Relaxed structures from a DFT study of a recoiling Mg atom in MgO (Fm-3m); bonded to 6 O, 184-atom cell at 0 K, 3° from pointing at a bonded neighbour, on a line that passes 0.1 Å from the O atom 2.1 Å ahead

They can include metastable forms, forms that only their symmetry keeps from distorting, and reference structures, such as a clean host or a free molecule. Many lattices were held, and may come from another functional. Learned potentials proposed many of the starting structures, and made any amorphous part.

The perfect crystal (MgO), relaxed in r2SCAN with the lattice free:
{"group": "Fm-3m", "cell": {"a": 4.195}, "sites": [["Mg", "4a", 0, 0, 0], ["O", "4b", 0, 0, 0.5]]}

A supercell (92 Mg and 92 O atoms), relaxed in r2SCAN:
184
Lattice="-10.4877 4.1951 6.2926 2.0975 2.0975 12.5853 0 12.5853 4.1951" pbc="T T T"
Mg 0 0 0
O -2.098 2.098 2.098
Mg 0 2.098 2.098
O 0 4.195 2.098
Mg 0 6.293 2.098
O -4.195 2.098 4.195
Mg -2.098 2.098 4.195
O 0 2.098 4.195
Mg -4.195 4.195 4.195
O -2.098 4.195 4.195
Mg 0 4.195 4.195
O -4.195 6.293 4.195
Mg -2.098 6.293 4.195
O 0 6.293 4.195
O -2.098 8.39 4.195
Mg 0 8.39 4.195
O 0 10.488 4.195
O -2.098 2.098 6.293
Mg 0 2.098 6.293
O -8.39 4.195 6.293
Mg -6.293 4.195 6.293
O -4.195 4.195 6.293
Mg -2.098 4.195 6.293
O 0 4.195 6.293
Mg -8.39 6.293 6.293
O -6.293 6.293 6.293
Mg -4.195 6.293 6.293
O -2.098 6.293 6.293
Mg 0 6.293 6.293
Mg -6.293 8.39 6.293
O -4.195 8.39 6.293
Mg -2.098 8.39 6.293
O 0 8.39 6.293
Mg -4.195 10.488 6.293
O -2.098 10.488 6.293
Mg 0 10.488 6.293
O -4.195 12.585 6.293
Mg -2.098 12.585 6.293
O 0 12.585 6.293
O 0 2.098 8.39
Mg -8.39 4.195 8.39
O -6.293 4.195 8.39
Mg -4.195 4.195 8.39
O -2.098 4.195 8.39
Mg 0 4.195 8.39
O -8.39 6.293 8.39
Mg -6.293 6.293 8.39
O -4.195 6.293 8.39
Mg -2.098 6.293 8.39
O 0 6.293 8.39
Mg -8.39 8.39 8.39
O -6.293 8.39 8.39
Mg -4.195 8.39 8.39
O -2.098 8.39 8.39
Mg 0 8.39 8.39
O -8.39 10.488 8.39
Mg -6.293 10.488 8.39
O -4.195 10.488 8.39
Mg -2.098 10.488 8.39
O 0 10.488 8.39
Mg -8.39 12.585 8.39
O -6.293 12.585 8.39
Mg -4.195 12.585 8.39
O -2.098 12.585 8.39
Mg 0 12.585 8.39
Mg -6.293 14.683 8.39
Mg -6.293 4.195 10.488
O -4.195 4.195 10.488
Mg -2.098 4.195 10.488
O 0 4.195 10.488
Mg -8.39 6.293 10.488
O -6.293 6.293 10.488
Mg -4.195 6.293 10.488
O -2.098 6.293 10.488
Mg 0 6.293 10.488
O -8.39 8.39 10.488
Mg -6.293 8.39 10.488
O -4.195 8.39 10.488
Mg -2.098 8.39 10.488
O 0 8.39 10.488
Mg -8.39 10.488 10.488
O -6.293 10.488 10.488
Mg -4.195 10.488 10.488
O -2.098 10.488 10.488
Mg 0 10.488 10.488
O -8.39 12.585 10.488
Mg -6.293 12.585 10.488
O -4.195 12.585 10.488
Mg -2.098 12.585 10.488
O 0 12.585 10.488
Mg -8.39 14.683 10.488
O -6.293 14.683 10.488
Mg -4.195 14.683 10.488
Mg -4.195 4.195 12.585
O -2.098 4.195 12.585
Mg 0 4.195 12.585
O -8.39 6.293 12.585
Mg -6.293 6.293 12.585
O -4.195 6.293 12.585
Mg -2.098 6.293 12.585
O 0 6.293 12.585
Mg -8.39 8.39 12.585
O -6.293 8.39 12.585
Mg -4.195 8.39 12.585
O -2.098 8.39 12.585
Mg 0 8.39 12.585
O -8.39 10.488 12.585
Mg -6.293 10.488 12.585
O -4.195 10.488 12.585
Mg -2.098 10.488 12.585
O 0 10.488 12.585
Mg -8.39 12.585 12.585
O -6.293 12.585 12.585
Mg -4.195 12.585 12.585
O -2.098 12.585 12.585
Mg 0 12.585 12.585
O -8.39 14.683 12.585
Mg -6.293 14.683 12.585
O -4.195 14.683 12.585
Mg -2.098 14.683 12.585
Mg -2.098 4.195 14.683
Mg -8.39 6.293 14.683
O -6.293 6.293 14.683
Mg -4.195 6.293 14.683
O -2.098 6.293 14.683
Mg 0 6.293 14.683
O -8.39 8.39 14.683
Mg -6.293 8.39 14.683
O -4.195 8.39 14.683
Mg -2.098 8.39 14.683
O 0 8.39 14.683
Mg -8.39 10.488 14.683
O -6.293 10.488 14.683
Mg -4.195 10.488 14.683
O -2.098 10.488 14.683
Mg 0 10.488 14.683
O -8.39 12.585 14.683
Mg -6.293 12.585 14.683
O -4.195 12.585 14.683
Mg -2.098 12.585 14.683
O 0 12.585 14.683
Mg -8.39 14.683 14.683
O -6.293 14.683 14.683
Mg -4.195 14.683 14.683
O -2.098 14.683 14.683
Mg 0 14.683 14.683
O -8.39 16.78 14.683
O -8.39 6.293 16.78
Mg -6.293 6.293 16.78
O -4.195 6.293 16.78
Mg -8.39 8.39 16.78
O -6.293 8.39 16.78
Mg -4.195 8.39 16.78
O -8.39 10.488 16.78
Mg -6.293 10.488 16.78
O -4.195 10.488 16.78
Mg -2.098 10.488 16.78
Mg -8.39 12.585 16.78
O -6.293 12.585 16.78
Mg -4.195 12.585 16.78
O -2.098 12.585 16.78
Mg 0 12.585 16.78
O -8.39 14.683 16.78
Mg -6.293 14.683 16.78
O -4.195 14.683 16.78
Mg -2.098 14.683 16.78
O 0 14.683 16.78
Mg -8.39 16.78 16.78
O -6.293 16.78 16.78
O -8.39 8.39 18.878
Mg -8.39 10.488 18.878
O -6.293 10.488 18.878
O -8.39 12.585 18.878
Mg -6.293 12.585 18.878
O -4.195 12.585 18.878
Mg -8.39 14.683 18.878
O -6.293 14.683 18.878
Mg -4.195 14.683 18.878
O -8.39 16.78 18.878
Mg -6.293 16.78 18.878
O -4.195 16.78 18.878
O -8.39 14.683 20.975
Mg -8.39 16.78 20.975
O -6.293 16.78 20.975

A supercell after a recoil (92 Mg and 92 O atoms), relaxed in r2SCAN:
184
Lattice="-10.4877 4.1951 6.2926 2.0975 2.0975 12.5853 0 12.5853 4.1951" pbc="T T T"
O -1.929 2.12 2.175
Mg 0.234 2.127 2.246
O -3.965 2.102 4.208
Mg -1.88 2.118 4.219
O 0.247 2.115 4.233
Mg -3.949 4.212 4.177
O -1.853 4.222 4.207
Mg 0.244 4.242 4.216
O -3.944 6.321 4.187
Mg -1.854 6.316 4.199
O 0.248 6.332 4.217
O -1.853 8.412 4.198
O -1.848 2.106 6.299
Mg 0.25 2.111 6.296
O -8.066 4.129 6.283
Mg -6.028 4.179 6.286
Mg -1.841 4.214 6.295
O 0.248 4.216 6.294
Mg -7.999 6.294 6.274
O -6.011 6.314 6.289
Mg -3.938 6.329 6.292
O -1.844 6.321 6.298
Mg 0.251 6.319 6.299
Mg -6.035 8.42 6.289
O -3.944 8.414 6.292
Mg -1.847 8.414 6.294
O 0.25 8.41 6.3
Mg -3.945 10.508 6.291
O -1.847 10.51 6.29
Mg 0.249 10.495 6.304
O -3.954 12.595 6.286
Mg -1.852 12.618 6.294
O 0.247 12.61 6.283
O 0.247 2.113 8.38
Mg -8.142 4.205 8.372
O -6.044 4.21 8.397
Mg -3.946 4.209 8.403
O -1.842 4.211 8.396
Mg 0.242 4.212 8.379
O -8.153 6.309 8.379
Mg -6.032 6.306 8.396
O -3.944 6.317 8.397
Mg -1.849 6.313 8.391
O 0.252 6.308 8.393
Mg -8.159 8.409 8.389
O -6.048 8.404 8.384
Mg -3.946 8.411 8.39
O -1.849 8.411 8.389
Mg 0.247 8.407 8.392
Mg -10.246 10.529 8.415
O -8.139 10.508 8.385
Mg -6.046 10.502 8.388
O -3.948 10.502 8.387
Mg -1.851 10.506 8.389
O 0.249 10.505 8.388
Mg -8.137 12.595 8.383
O -6.042 12.591 8.385
Mg -3.949 12.594 8.387
O -1.849 12.597 8.395
Mg 0.246 12.59 8.4
Mg -6.044 14.69 8.39
O -10.246 8.487 8.466
Mg -6.046 4.205 10.484
O -3.949 4.209 10.484
Mg -1.858 4.211 10.478
O 0.26 4.211 10.494
Mg -8.13 6.307 10.493
O -6.043 6.307 10.483
Mg -3.946 6.311 10.486
O -1.855 6.309 10.482
Mg 0.246 6.312 10.501
O -8.139 8.405 10.49
Mg -6.044 8.408 10.48
O -3.948 8.409 10.481
Mg -1.85 8.411 10.482
O 0.249 8.414 10.48
Mg -8.141 10.505 10.485
O -6.044 10.5 10.484
Mg -3.946 10.503 10.484
O -1.849 10.505 10.483
Mg 0.248 10.504 10.483
Mg -10.239 12.598 10.493
O -8.138 12.593 10.485
Mg -6.04 12.588 10.485
O -3.943 12.59 10.488
Mg -1.847 12.594 10.487
O 0.249 12.597 10.485
O -10.237 14.66 10.485
Mg -8.116 14.67 10.48
O -6.032 14.665 10.491
Mg -3.949 14.669 10.493
Mg -10.225 16.647 10.469
Mg -3.956 4.207 12.58
O -1.887 4.211 12.582
Mg 0.102 4.225 12.598
O -8.138 6.302 12.575
Mg -6.04 6.304 12.575
O -3.951 6.31 12.574
Mg -1.873 6.338 12.584
O 0.17 6.388 12.588
Mg -8.137 8.406 12.573
O -6.04 8.406 12.572
Mg -3.947 8.415 12.574
O -1.868 8.431 12.575
Mg 0.219 8.433 12.585
O -8.14 10.505 12.581
Mg -6.043 10.505 12.579
O -3.951 10.509 12.579
Mg -1.857 10.511 12.581
O 0.242 10.51 12.58
Mg -8.139 12.601 12.582
O -6.043 12.597 12.584
Mg -3.947 12.596 12.586
O -1.85 12.601 12.583
Mg 0.246 12.598 12.58
O -8.143 14.69 12.587
Mg -6.041 14.693 12.583
O -3.944 14.688 12.594
Mg -1.85 14.696 12.584
O 1.94 4.618 12.994
O -8.139 8.403 14.638
O -3.95 4.205 14.676
Mg -1.874 4.212 14.704
Mg -8.135 6.276 14.652
O -6.037 6.297 14.656
Mg -3.948 6.306 14.671
O -1.864 6.317 14.682
Mg 0.239 6.32 14.688
Mg -6.015 8.4 14.652
O -3.93 8.41 14.656
Mg -1.849 8.416 14.672
O 0.239 8.428 14.688
Mg -8.139 10.514 14.668
O -6.045 10.505 14.671
Mg -3.946 10.505 14.677
O -1.853 10.513 14.679
Mg 0.243 10.509 14.682
O -8.141 12.599 14.678
Mg -6.042 12.597 14.678
O -3.947 12.6 14.682
Mg -1.849 12.603 14.677
O 0.246 12.596 14.68
Mg -8.14 14.698 14.674
O -6.044 14.694 14.679
Mg -3.948 14.693 14.682
O -1.845 14.7 14.683
Mg 0.266 14.695 14.676
O -8.145 16.796 14.675
Mg -8.127 8.392 16.626
O -8.134 6.226 16.695
O -5.967 8.398 16.696
Mg -3.922 8.4 16.75
Mg -6.035 6.295 16.762
O -3.938 6.298 16.763
O -8.142 10.495 16.784
Mg -6.042 10.485 16.773
O -3.94 10.507 16.778
Mg -1.849 10.51 16.775
Mg -8.143 12.61 16.763
O -6.047 12.594 16.777
Mg -3.95 12.595 16.775
O -1.849 12.603 16.778
Mg 0.238 12.592 16.777
O -8.141 14.695 16.766
Mg -6.045 14.693 16.773
O -3.95 14.692 16.775
Mg -1.861 14.686 16.777
O 0.258 14.707 16.778
Mg -8.141 16.786 16.768
O -6.044 16.79 16.768
O -7.738 7.997 18.463
O -8.142 16.771 18.849
O -6.054 10.496 18.873
Mg -8.158 10.652 18.889
O -8.145 12.64 18.873
Mg -6.034 12.61 18.873
O -3.947 12.599 18.873
Mg -8.143 14.7 18.866
O -6.041 14.694 18.867
Mg -3.947 14.695 18.873
Mg -6.04 16.787 18.867
Mg -8.136 16.77 20.942
O -8.142 14.698 20.971
O -6.035 16.773 20.961

A supercell after a recoil (92 Mg and 92 O atoms), relaxed in r2SCAN:
184
Lattice="-10.4877 4.1951 6.2926 2.0975 2.0975 12.5853 0 12.5853 4.1951" pbc="T T T"
O -1.848 2.105 2.067
O -3.938 2.089 4.111
Mg -1.783 2.09 4.099
Mg -3.937 4.206 4.116
O 0.255 2.115 4.189
O -1.866 4.19 4.182
Mg 0.249 4.194 4.163
O -3.961 6.298 4.176
Mg -1.858 6.3 4.169
O 0.236 6.289 4.184
O -1.876 8.376 4.179
Mg 0.226 8.375 4.173
Mg -6.226 4.507 5.974
Mg -3.942 10.495 6.249
Mg 0.214 10.556 6.212
Mg -1.785 12.587 6.189
O -1.824 2.093 6.262
Mg 0.258 2.102 6.272
O -8.056 4.213 6.264
O -3.975 4.217 6.25
Mg -1.825 4.202 6.265
O 0.237 4.2 6.275
Mg -8.274 6.291 6.274
O -1.87 6.285 6.285
Mg 0.234 6.283 6.276
O -6.031 6.383 6.257
Mg -3.939 6.358 6.261
Mg -6.062 8.424 6.27
O -3.949 8.409 6.275
Mg -1.847 8.416 6.259
O 0.221 8.363 6.294
O -1.86 10.494 6.277
O -3.974 12.581 6.273
O 0.238 12.592 6.424
Mg -5.019 3.147 7.329
O 0.225 2.105 8.35
Mg -8.246 4.21 8.312
Mg -10.245 6.237 8.299
Mg -3.946 12.522 8.292
Mg -6.07 14.684 8.338
O -6.017 4.22 8.426
O -1.819 4.219 8.385
Mg 0.27 4.191 8.389
O -8.139 6.294 8.366
Mg -6.068 6.337 8.376
O 0.247 6.302 8.378
O -3.935 6.356 8.39
Mg -1.792 6.362 8.376
O -10.247 8.412 8.389
Mg -8.164 8.393 8.364
O -6.05 8.402 8.379
Mg -3.948 8.423 8.371
O -1.854 8.407 8.377
Mg 0.242 8.409 8.374
Mg -10.249 10.495 8.375
O -8.147 10.497 8.379
Mg -6.059 10.491 8.37
O -3.954 10.482 8.368
Mg -1.841 10.498 8.361
O 0.229 10.481 8.405
Mg -8.166 12.599 8.387
O -6.045 12.589 8.377
O -1.875 12.594 8.401
Mg 0.243 12.589 8.393
Mg -3.711 4.464 8.648
Mg -3.717 14.418 10.194
Mg -6.07 4.212 10.511
O -3.943 4.221 10.537
Mg -1.783 4.189 10.55
O 0.248 4.205 10.474
Mg -8.158 6.29 10.46
O -6.042 6.302 10.47
O -1.862 6.298 10.467
Mg 0.261 6.295 10.488
Mg -3.953 6.366 10.541
O -8.145 8.393 10.469
Mg -6.061 8.4 10.472
O -3.951 8.408 10.48
Mg -1.845 8.403 10.479
O 0.24 8.393 10.475
Mg -8.155 10.482 10.465
O -6.049 10.484 10.474
Mg -3.949 10.473 10.469
O -1.852 10.48 10.481
Mg 0.243 10.479 10.492
O -3.942 12.528 10.463
Mg -1.797 12.527 10.478
O -8.134 12.575 10.482
Mg -6.072 12.551 10.459
O 0.252 12.583 10.479
O -10.256 14.544 10.475
O -6.017 14.632 10.454
Mg -8.257 14.752 10.462
Mg 0.316 4.137 12.572
Mg -3.955 4.208 12.597
O -1.87 4.217 12.579
O -8.146 6.297 12.557
Mg -6.059 6.303 12.578
O -3.955 6.316 12.579
Mg -1.841 6.299 12.576
O 0.225 6.322 12.566
Mg -8.153 8.392 12.565
O -6.051 8.395 12.565
Mg -3.954 8.41 12.581
O -1.862 8.402 12.569
Mg 0.238 8.399 12.576
O -8.158 10.478 12.567
Mg -6.063 10.466 12.575
O -3.958 10.494 12.571
Mg -1.85 10.49 12.581
O 0.233 10.495 12.576
Mg -8.232 12.53 12.556
O -6.066 12.531 12.591
Mg -3.947 12.554 12.579
O -1.866 12.593 12.563
Mg 0.259 12.599 12.588
O -8.202 14.672 12.584
O -3.946 14.68 12.585
Mg -1.815 14.68 12.589
Mg -6.322 14.418 12.835
Mg -1.84 4.187 14.63
Mg -8.161 6.295 14.64
O -6.046 6.302 14.647
Mg -3.965 6.305 14.648
Mg 0.257 6.294 14.641
O -8.15 8.407 14.647
O -1.886 14.697 14.649
O -3.959 4.2 14.664
O -1.852 6.303 14.656
Mg -6.072 8.386 14.672
O -3.954 8.413 14.651
Mg -1.847 8.401 14.655
O 0.236 8.395 14.669
Mg -8.155 10.477 14.679
O -6.052 10.479 14.676
Mg -3.952 10.501 14.661
O -1.862 10.498 14.661
Mg 0.249 10.504 14.678
Mg -6.058 12.522 14.738
O -8.143 12.598 14.66
O -3.971 12.597 14.659
Mg -1.843 12.601 14.679
O 0.232 12.591 14.664
Mg -8.224 14.699 14.725
O -6.066 14.668 14.724
Mg -3.951 14.68 14.707
Mg 0.313 14.685 14.74
O -8.128 16.775 14.682
O -8.168 6.298 16.61
O -3.938 6.316 16.683
Mg -3.957 8.473 16.689
O -8.149 10.512 16.748
O -3.958 10.511 16.749
Mg -6.18 6.298 16.771
Mg -8.16 8.337 16.823
O -6.043 8.393 16.767
Mg -6.072 10.481 16.787
Mg -1.843 10.515 16.754
Mg -8.156 12.586 16.775
O -6.054 12.586 16.781
Mg -3.954 12.588 16.773
O -1.88 12.58 16.756
Mg 0.301 12.658 16.758
O -8.153 14.68 16.781
Mg -6.062 14.685 16.796
O -3.969 14.688 16.769
Mg -1.875 14.681 16.769
O 0.095 14.69 16.759
Mg -8.147 16.783 16.777
O -6.05 16.785 16.771
O -8.149 16.771 18.848
O -8.16 8.549 18.857
Mg -8.162 10.524 18.863
O -6.043 10.515 18.865
O -8.154 12.601 18.865
Mg -6.058 12.595 18.873
O -3.955 12.595 18.865
Mg -8.154 14.696 18.882
O -6.05 14.69 18.872
Mg -3.96 14.687 18.862
Mg -6.069 16.795 18.873
O -8.151 14.674 20.951
Mg -8.164 16.844 21.023
O -6.045 16.793 20.967
